Relaxed structures: CaPtGa2

Films of CaPtGa2 with (001) faces were cut to different thicknesses. Each has the bulk's composition, and bare surfaces. The in-plane lattice was held at the bulk's, and all atoms relaxed.

CaPtGa2 (Cmcm), relaxed in PBEsol:
{"group": "Cmcm", "cell": {"a": 4.261, "b": 10.094, "c": 6.924}, "sites": [["Ca", "4c", 0, 0.074, 0.75], ["Ga", "8f", 0, 0.3585, 0.5547], ["Pt", "4c", 0, 0.21, 0.25]]}

CaPtGa2 (Cmcm), relaxed in r2SCAN+SOC:
{"group": "Cmcm", "cell": {"a": 4.233, "b": 10.265, "c": 7.03}, "sites": [["Ca", "4c", 0, 0.0699, 0.75], ["Ga", "8f", 0, 0.3532, 0.555], ["Pt", "4c", 0, 0.2118, 0.25]]}

The (001) surface of CaPtGa2 (Cmcm), 3.5 Å film, relaxed in r2SCAN:
4
Lattice="5.5479 0.039 0 -1.6503 3.9094 0 0 0 15.7037" pbc="T T F"
Ga 3.354 1.416 6.591
Ca 0.698 0.294 7.852
Pt 1.981 3.139 7.852
Ga 3.354 1.416 9.112

The (001) surface of CaPtGa2 (Cmcm), 3.5 Å film, relaxed in PBEsol:
4
Lattice="5.4782 0.0003 0 -1.6569 3.925 0 0 0 15.7037" pbc="T T F"
Ga 3.306 1.396 6.586
Ca 0.684 0.289 7.852
Pt 1.929 3.127 7.852
Ga 3.306 1.396 9.118

The (001) surface of CaPtGa2 (Cmcm), 6.9 Å film, relaxed in r2SCAN:
8
Lattice="5.5479 0.039 0 -1.6503 3.9094 0 0 0 19.1653" pbc="T T F"
Ga 3.372 1.424 6.627
Ca 0.69 0.291 7.627
Pt 1.943 3.123 7.797
Ga 3.281 1.385 9.315
Ga 0.616 2.563 9.85
Pt 1.954 0.825 11.368
Ca 3.208 3.657 11.539
Ga 0.525 2.525 12.539

The (001) surface of CaPtGa2 (Cmcm), 6.9 Å film, relaxed in PBEsol:
8
Lattice="5.4782 0.0003 0 -1.6569 3.925 0 0 0 19.1653" pbc="T T F"
Ga 3.38 1.427 6.651
Ca 0.723 0.305 7.666
Pt 1.923 3.124 7.818
Ga 3.283 1.386 9.332
Ga 0.538 2.539 9.833
Pt 1.899 0.802 11.347
Ca 3.098 3.62 11.499
Ga 0.441 2.499 12.514

The (001) surface of CaPtGa2 (Cmcm), 10.4 Å film, relaxed in r2SCAN:
12
Lattice="5.5479 0.039 0 -1.6503 3.9094 0 0 0 22.6269" pbc="T T F"
Ga 3.358 1.417 6.544
Ca 0.691 0.292 7.614
Pt 1.951 3.126 7.78
Ga 3.288 1.388 9.212
Ga 0.567 2.542 9.894
Pt 2.008 0.848 11.313
Ca 3.261 3.68 11.313
Ga 0.567 2.542 12.733
Ga 3.288 1.388 13.415
Pt 1.951 3.126 14.847
Ca 0.691 0.292 15.013
Ga 3.358 1.417 16.083

The (001) surface of CaPtGa2 (Cmcm), 10.4 Å film, relaxed in PBEsol:
12
Lattice="5.4782 0.0003 0 -1.6569 3.925 0 0 0 22.6269" pbc="T T F"
Ga 3.336 1.408 6.589
Ca 0.702 0.296 7.688
Pt 1.906 3.117 7.827
Ga 3.283 1.386 9.251
Ga 0.484 2.517 9.914
Pt 1.945 0.821 11.313
Ca 3.144 3.639 11.313
Ga 0.484 2.517 12.713
Ga 3.283 1.386 13.376
Pt 1.906 3.117 14.8
Ca 0.702 0.296 14.939
Ga 3.336 1.408 16.037

The (001) surface of CaPtGa2 (Cmcm), 13.8 Å film, relaxed in r2SCAN:
16
Lattice="5.5479 0.039 0 -1.6503 3.9094 0 0 0 26.0885" pbc="T T F"
Ga 3.282 1.385 6.503
Ca 0.639 0.27 7.592
Pt 1.898 3.104 7.71
Ga 3.261 1.377 9.183
Ga 0.573 2.545 9.852
Pt 1.991 0.841 11.303
Ca 3.239 3.67 11.306
Ga 0.545 2.533 12.644
Ga 3.352 1.415 13.444
Ca 0.659 0.278 14.782
Pt 1.907 3.108 14.785
Ga 3.325 1.403 16.237
Ga 0.637 2.572 16.906
Pt 2 0.844 18.378
Ca 3.259 3.679 18.497
Ga 0.616 2.563 19.586

The (001) surface of CaPtGa2 (Cmcm), 13.8 Å film, relaxed in PBEsol:
16
Lattice="5.4782 0.0003 0 -1.6569 3.925 0 0 0 26.0885" pbc="T T F"
Ga 3.298 1.392 6.576
Ca 0.682 0.288 7.683
Pt 1.885 3.108 7.78
Ga 3.27 1.381 9.242
Ga 0.511 2.528 9.893
Pt 1.947 0.822 11.326
Ca 3.141 3.638 11.328
Ga 0.478 2.514 12.655
Ga 3.343 1.411 13.434
Ca 0.681 0.287 14.76
Pt 1.875 3.104 14.762
Ga 3.31 1.397 16.196
Ga 0.551 2.545 16.847
Pt 1.936 0.817 18.309
Ca 3.14 3.638 18.406
Ga 0.523 2.533 19.512

The (001) surface of CaPtGa2 (Cmcm), 13.8 Å film, relaxed in r2SCAN+SOC:
16
Lattice="5.5512 0.0462 0 -1.6461 3.8994 0 0 0 26.0885" pbc="T T F"
Ga 3.283 1.386 6.507
Ca 0.639 0.27 7.594
Pt 1.903 3.1 7.718
Ga 3.261 1.376 9.186
Ga 0.575 2.54 9.852
Pt 1.993 0.841 11.303
Ca 3.246 3.667 11.304
Ga 0.555 2.532 12.646
Ga 3.35 1.414 13.443
Ca 0.659 0.278 14.785
Pt 1.912 3.104 14.785
Ga 3.33 1.406 16.236
Ga 0.644 2.569 16.903
Pt 2.003 0.845 18.37
Ca 3.266 3.676 18.495
Ga 0.623 2.56 19.582
